Relaxed structures from a DFT study of F on O's site next to a vacancy of N in Si2N2O (Cmc21)

They can include metastable forms, forms that only their symmetry keeps from distorting, and reference structures, such as a clean host or a free molecule. Many lattices were held, and may come from another functional. Learned potentials proposed many of the starting structures, and made any amorphous part.

A supercell with the defect (1 F, 63 N, 31 O and 64 Si atoms, charge -1, net moment 1 μB), relaxed in HSE06:
159
Lattice="4.4423 8.2515 -9.7118 -4.4423 -8.2515 -9.7118 -13.327 -2.7505 0" pbc="T T T"
Si -1.663 -0.809 -17.296
Si -11.811 -3.591 -17.051
O -13.401 -3.914 -16.988
Si -10.515 -0.835 -17.016
Si -7.345 -0.83 -17.009
O -8.927 -1.137 -16.792
N -11.422 -2.092 -16.26
N -6.419 -2.068 -16.252
N -2.485 -2.066 -16.291
N -2.022 0.634 -16.319
N -6.958 0.679 -16.251
Si -1.612 0.788 -14.651
Si -10.483 -4.674 -14.582
Si -7.326 -4.669 -14.56
Si -11.784 -1.93 -14.589
Si -6.021 -1.914 -14.584
Si -2.857 -1.922 -14.628
Si -10.483 0.835 -14.552
Si -7.32 0.831 -14.577
O -8.907 -4.354 -14.366
O -4.441 -1.615 -14.372
O -0.038 1.123 -14.399
O -8.898 1.128 -14.33
N -10.814 -6.187 -13.81
N -11.392 -3.429 -13.819
N -6.431 -3.404 -13.821
N -2.476 -3.421 -13.836
N -10.879 -0.678 -13.813
N -6.929 -0.666 -13.818
N -1.96 -0.688 -13.831
N -2.491 2.049 -13.841
N -6.392 2.071 -13.823
Si -2.878 -3.562 -12.169
Si -6.047 -3.549 -12.151
Si -7.32 -0.81 -12.15
Si -1.574 -0.83 -12.162
Si -6.001 1.925 -12.153
Si -2.848 1.914 -12.163
Si -10.418 -6.34 -12.137
Si -7.261 -6.322 -12.082
Si -11.749 -3.585 -12.147
Si -10.478 -0.821 -12.147
Si -1.55 4.684 -12.134
Si 1.616 4.739 -12.066
O -4.462 -3.818 -11.993
O -8.846 -6.686 -11.881
O -13.325 -3.901 -11.915
O -8.897 -1.128 -11.931
O -4.426 1.597 -11.921
O 0.031 4.427 -11.869
N -15.306 -7.564 -11.397
N -11.369 -7.568 -11.387
N -10.816 -4.825 -11.395
N -7 -4.761 -11.397
N -11.379 -2.076 -11.386
N -2.485 -2.067 -11.387
N -6.407 -2.043 -11.385
N -10.832 0.682 -11.37
N -6.941 0.697 -11.391
N -1.94 0.673 -11.388
N -6.347 3.435 -11.401
N -2.454 3.417 -11.392
N 2.02 6.234 -11.255
F -4.745 -5.546 -10.052
Si -16.344 -10.206 -9.737
Si -14.958 -7.444 -9.716
Si -11.783 -7.434 -9.723
Si -5.485 -7.015 -9.71
Si -10.472 -4.681 -9.715
Si -7.324 -4.654 -9.705
Si -11.752 -1.933 -9.714
Si -6.025 -1.904 -9.716
Si -2.867 -1.92 -9.717
Si -10.46 0.808 -9.699
Si -7.312 0.845 -9.716
Si -1.572 0.823 -9.713
Si -5.987 3.589 -9.727
Si -2.835 3.575 -9.718
Si -1.545 6.341 -9.701
O -13.367 -7.163 -9.491
O -8.908 -4.359 -9.451
O -4.445 -1.599 -9.489
O 0.002 1.148 -9.477
O -8.887 1.153 -9.466
O -4.409 3.891 -9.487
Si 1.627 6.364 -9.544
O 0.022 6.694 -9.426
N -15.384 -8.935 -8.959
N -11.389 -8.936 -8.962
N -10.881 -6.181 -8.964
N -6.907 -6.147 -8.967
N -11.402 -3.443 -8.962
N -10.811 -0.711 -8.957
N -6.931 -0.655 -8.954
N -6.381 2.081 -8.968
N -6.901 4.82 -8.979
N -1.915 4.819 -8.959
N -6.436 -3.384 -8.947
N -2.487 -3.411 -8.941
N -1.96 -0.673 -8.942
N -2.48 2.069 -8.947
N 1.905 4.752 -8.945
Si -10.48 -6.33 -7.3
Si -7.32 -6.32 -7.335
Si -11.764 -3.579 -7.287
Si -6.032 -3.571 -7.291
Si -2.876 -3.565 -7.273
Si -10.45 -0.84 -7.282
Si -7.304 -0.825 -7.283
Si -1.589 -0.82 -7.265
Si -6.034 1.934 -7.291
Si -2.873 1.928 -7.274
Si -1.573 4.672 -7.277
Si 1.571 4.658 -7.265
O -8.904 -6.617 -7.086
O -4.453 -3.875 -7.057
O -13.339 -3.882 -7.037
O -8.875 -1.156 -7.042
O -4.456 1.636 -7.047
O -0.007 4.34 -7.003
N -15.311 -7.577 -6.512
N -10.85 -4.825 -6.535
N -6.933 -4.823 -6.53
N -11.375 -2.077 -6.531
N -6.386 -2.064 -6.519
N -2.486 -2.068 -6.489
N -10.826 0.662 -6.524
N -6.932 0.679 -6.526
N -1.975 0.678 -6.496
N -6.462 3.425 -6.531
N -2.498 3.432 -6.521
Si -10.453 -4.674 -4.869
Si -7.3 -4.684 -4.863
Si -11.749 -1.922 -4.857
Si -6.006 -1.928 -4.851
Si -10.447 0.825 -4.858
Si -7.298 0.823 -4.851
Si -2.849 -1.901 -4.807
Si -1.583 0.838 -4.819
O -8.878 -4.36 -4.626
O -4.434 -1.603 -4.599
O -8.872 1.142 -4.614
O 0.003 1.143 -4.627
N -11.368 -3.433 -4.114
N -6.377 -3.439 -4.094
N -10.825 -0.681 -4.104
N -6.927 -0.685 -4.095
N -2.486 2.092 -4.068
N -2.462 -3.398 -4.041
N -1.96 -0.65 -4.02
Si -11.724 -3.579 -2.439
Si -10.467 -0.824 -2.425
Si -7.307 -0.825 -2.423
Si -1.526 -0.764 -2.333
O -13.287 -3.929 -2.186
O -8.884 -1.124 -2.186
N -11.369 -2.077 -1.69
N -6.384 -2.065 -1.661
N -1.78 0.771 -1.6
